Relaxed structures: SrB2PtO6

In SrB2PtO6, every B atom was replaced by Al, P or Ga. Each began in the structure of SrB2PtO6, and the atoms and the lattice relaxed within its symmetry.

SrB2PtO6 (R-3), relaxed in r2SCAN (VASP):
{"group": "R-3", "cell": {"a": 4.872, "c": 16.91}, "sites": [["B", "6c", 0, 0, 0.23], ["O", "18f", 0.0342, 0.629, 0.9024], ["Pt", "3b", 0, 0, 0.5], ["Sr", "3a", 0, 0, 0]]}

SrB2PtO6 (R-3), relaxed in BEEF-vdW (VASP):
{"group": "R-3", "cell": {"a": 4.932, "c": 17.111}, "sites": [["B", "6c", 0, 0, 0.2302], ["O", "18f", 0.0359, 0.6288, 0.9028], ["Pt", "3b", 0, 0, 0.5], ["Sr", "3a", 0, 0, 0]]}

SrB2PtO6 (R-3), relaxed in LDA (GPAW):
{"group": "R-3", "cell": {"a": 4.807, "c": 16.512}, "sites": [["B", "6c", 0, 0, 0.2298], ["O", "18f", 0.0317, 0.6292, 0.9021], ["Pt", "3b", 0, 0, 0.5], ["Sr", "3a", 0, 0, 0]]}

SrAl2PtO6 (R-3), relaxed in PBEsol (VASP):
{"group": "R-3", "cell": {"a": 5.017, "c": 17.753}, "sites": [["Al", "6c", 0, 0, 0.1742], ["O", "18f", 0.0086, 0.6557, 0.5571], ["Pt", "3b", 0, 0, 0.5], ["Sr", "3a", 0, 0, 0]]}

SrAl2PtO6 (R-3), relaxed in LDA (GPAW):
{"group": "R-3", "cell": {"a": 4.975, "c": 17.511}, "sites": [["Al", "6c", 0, 0, 0.1746], ["O", "18f", 0.0082, 0.6842, 0.8905], ["Pt", "3b", 0, 0, 0.5], ["Sr", "3a", 0, 0, 0]]}

SrP2PtO6 (R-3m), relaxed in PBEsol (VASP):
{"group": "R-3m", "cell": {"a": 5.192, "c": 16.222}, "sites": [["O", "18h", 0.0132, 0.5066, 0.9125], ["P", "6c", 0, 0, 0.1988], ["Pt", "3b", 0, 0, 0.5], ["Sr", "3a", 0, 0, 0]]}

SrP2PtO6 (R-3m), relaxed in LDA (GPAW):
{"group": "R-3m", "cell": {"a": 5.138, "c": 15.933}, "sites": [["O", "18h", 0.0101, 0.5051, 0.9131], ["P", "6c", 0, 0, 0.199], ["Pt", "3b", 0, 0, 0.5], ["Sr", "3a", 0, 0, 0]]}

SrGa2PtO6 (R-3), relaxed in PBEsol (VASP):
{"group": "R-3", "cell": {"a": 5.173, "c": 17.559}, "sites": [["Ga", "6c", 0, 0, 0.1786], ["O", "18f", 0.0045, 0.6783, 0.1076], ["Pt", "3b", 0, 0, 0.5], ["Sr", "3a", 0, 0, 0]]}

SrGa2PtO6 (R-3), relaxed in BEEF-vdW (VASP):
{"group": "R-3", "cell": {"a": 5.255, "c": 17.804}, "sites": [["Ga", "6c", 0, 0, 0.1796], ["O", "18f", 0.0032, 0.6769, 0.1076], ["Pt", "3b", 0, 0, 0.5], ["Sr", "3a", 0, 0, 0]]}

SrGa2PtO6 (R-3), relaxed in LDA (GPAW):
{"group": "R-3", "cell": {"a": 5.138, "c": 17.338}, "sites": [["Ga", "6c", 0, 0, 0.1779], ["O", "18f", 0.0047, 0.6567, 0.7741], ["Pt", "3b", 0, 0, 0.5], ["Sr", "3a", 0, 0, 0]]}

SrP2PtO6 (R-3), held on the lattice of SrB2PtO6, relaxed in r2SCAN (VASP):
{"group": "R-3", "cell": {"a": 4.872, "c": 16.909}, "sites": [["O", "18f", 0.0028, 0.4743, 0.9172], ["P", "6c", 0, 0, 0.2061], ["Pt", "3b", 0, 0, 0.5], ["Sr", "3a", 0, 0, 0]]}

SrP2PtO6 (R-3), held on the lattice of SrB2PtO6, relaxed in PBEsol (VASP):
{"group": "R-3", "cell": {"a": 4.863, "c": 16.789}, "sites": [["O", "18f", 0.0022, 0.4621, 0.9172], ["P", "6c", 0, 0, 0.2043], ["Pt", "3b", 0, 0, 0.5], ["Sr", "3a", 0, 0, 0]]}

SrP2PtO6 (R-3), held on the lattice of SrB2PtO6, relaxed in LDA (GPAW):
{"group": "R-3", "cell": {"a": 4.807, "c": 16.513}, "sites": [["O", "18f", 0.001, 0.5361, 0.0822], ["P", "6c", 0, 0, 0.2044], ["Pt", "3b", 0, 0, 0.5], ["Sr", "3a", 0, 0, 0]]}
